Relaxed crystal structures

YCo2In (Pmma), relaxed in r2SCAN:
{"group": "Pmma", "cell": {"a": 4.981, "b": 4.001, "c": 7.289}, "sites": [["Co", "2a", 0, 0, 0], ["Co", "2f", 0.25, 0.5, 0.0822], ["Y", "2f", 0.25, 0.5, 0.7082], ["In", "2e", 0.25, 0, 0.3505]]}

YCo2In (Pmma), no spin, relaxed in r2SCAN:
{"group": "Pmma", "cell": {"a": 4.958, "b": 3.998, "c": 7.006}, "sites": [["Co", "2a", 0, 0, 0], ["Co", "2f", 0.25, 0.5, 0.0928], ["Y", "2f", 0.25, 0.5, 0.7231], ["In", "2e", 0.25, 0, 0.3421]]}

Y6CoTe2 (Amm2), relaxed in r2SCAN:
{"group": "Amm2", "cell": {"a": 3.988, "b": 14.642, "c": 8.299}, "sites": [["Y", "2a", 0, 0, 0], ["Y", "2b", 0.5, 0, 0.3689], ["Y", "4d", 0, 0.2017, 0.4012], ["Y", "4e", 0.5, 0.1194, 0.718], ["Co", "2a", 0, 0, 0.6207], ["Te", "4e", 0.5, 0.1662, 0.1021]]}

YCo2Ga (Pmma), relaxed in r2SCAN:
{"group": "Pmma", "cell": {"a": 4.871, "b": 3.952, "c": 6.853}, "sites": [["Co", "2a", 0, 0, 0], ["Co", "2f", 0.25, 0.5, 0.0973], ["Y", "2f", 0.25, 0.5, 0.6852], ["Ga", "2e", 0.25, 0, 0.3342]]}

YMgCo2 (Pmma), relaxed in r2SCAN:
{"group": "Pmma", "cell": {"a": 5.061, "b": 3.923, "c": 7.389}, "sites": [["Co", "2a", 0, 0, 0], ["Co", "2f", 0.25, 0.5, 0.0753], ["Y", "2f", 0.25, 0.5, 0.7123], ["Mg", "2e", 0.25, 0, 0.3443]]}

LaYMg2Co4 (Pmm2), relaxed in r2SCAN:
{"group": "Pmm2", "cell": {"a": 5.187, "b": 3.921, "c": 7.528}, "sites": [["Co", "2e", 0.247, 0, 0], ["Co", "1b", 0, 0.5, 0.0727], ["Co", "1d", 0.5, 0.5, 0.933], ["Y", "1b", 0, 0.5, 0.7198], ["La", "1d", 0.5, 0.5, 0.2963], ["Mg", "1a", 0, 0, 0.3456], ["Mg", "1c", 0.5, 0, 0.6741]]}

Y4Mg3Co2 (P2/m), relaxed in r2SCAN:
{"group": "P2/m", "cell": {"a": 7.54, "b": 3.63, "c": 8.444, "beta": 108.96}, "sites": [["Y", "2n", 0.8931, 0.5, 0.1803], ["Y", "2n", 0.4079, 0.5, 0.2763], ["Co", "2m", 0.1459, 0, 0.0997], ["Mg", "2m", 0.2064, 0, 0.4981], ["Mg", "1d", 0.5, 0, 0]]}

YMgFeCo (Pmma), relaxed in r2SCAN:
{"group": "Pmma", "cell": {"a": 5.163, "b": 3.923, "c": 7.389}, "sites": [["Fe", "2a", 0, 0, 0], ["Co", "2f", 0.25, 0.5, 0.0787], ["Y", "2f", 0.25, 0.5, 0.7181], ["Mg", "2e", 0.25, 0, 0.344]]}

Y3Mg3Co4 (Cmmm), relaxed in r2SCAN:
{"group": "Cmmm", "cell": {"a": 5.091, "b": 20.023, "c": 3.949}, "sites": [["Y", "2a", 0, 0, 0], ["Mg", "2c", 0.5, 0, 0.5], ["Co", "4f", 0.25, 0.25, 0.5], ["Y", "4i", 0, 0.3577, 0], ["Co", "4i", 0, 0.2233, 0], ["Mg", "4j", 0, 0.1273, 0.5]]}

Y2Co2Al (Immm), no spin, relaxed in r2SCAN:
{"group": "Immm", "cell": {"a": 4.036, "b": 5.407, "c": 8.405}, "sites": [["Al", "2a", 0, 0, 0], ["Co", "4h", 0.5, 0.2858, 0], ["Y", "4j", 0.5, 0, 0.2939]]}

Y2MgCo4Zn (Pmm2), relaxed in r2SCAN:
{"group": "Pmm2", "cell": {"a": 4.964, "b": 3.922, "c": 7.089}, "sites": [["Co", "2e", 0.2509, 0, 0], ["Co", "1b", 0, 0.5, 0.0826], ["Co", "1d", 0.5, 0.5, 0.9209], ["Y", "1b", 0, 0.5, 0.7044], ["Y", "1d", 0.5, 0.5, 0.3118], ["Mg", "1a", 0, 0, 0.3468], ["Zn", "1c", 0.5, 0, 0.6602]]}
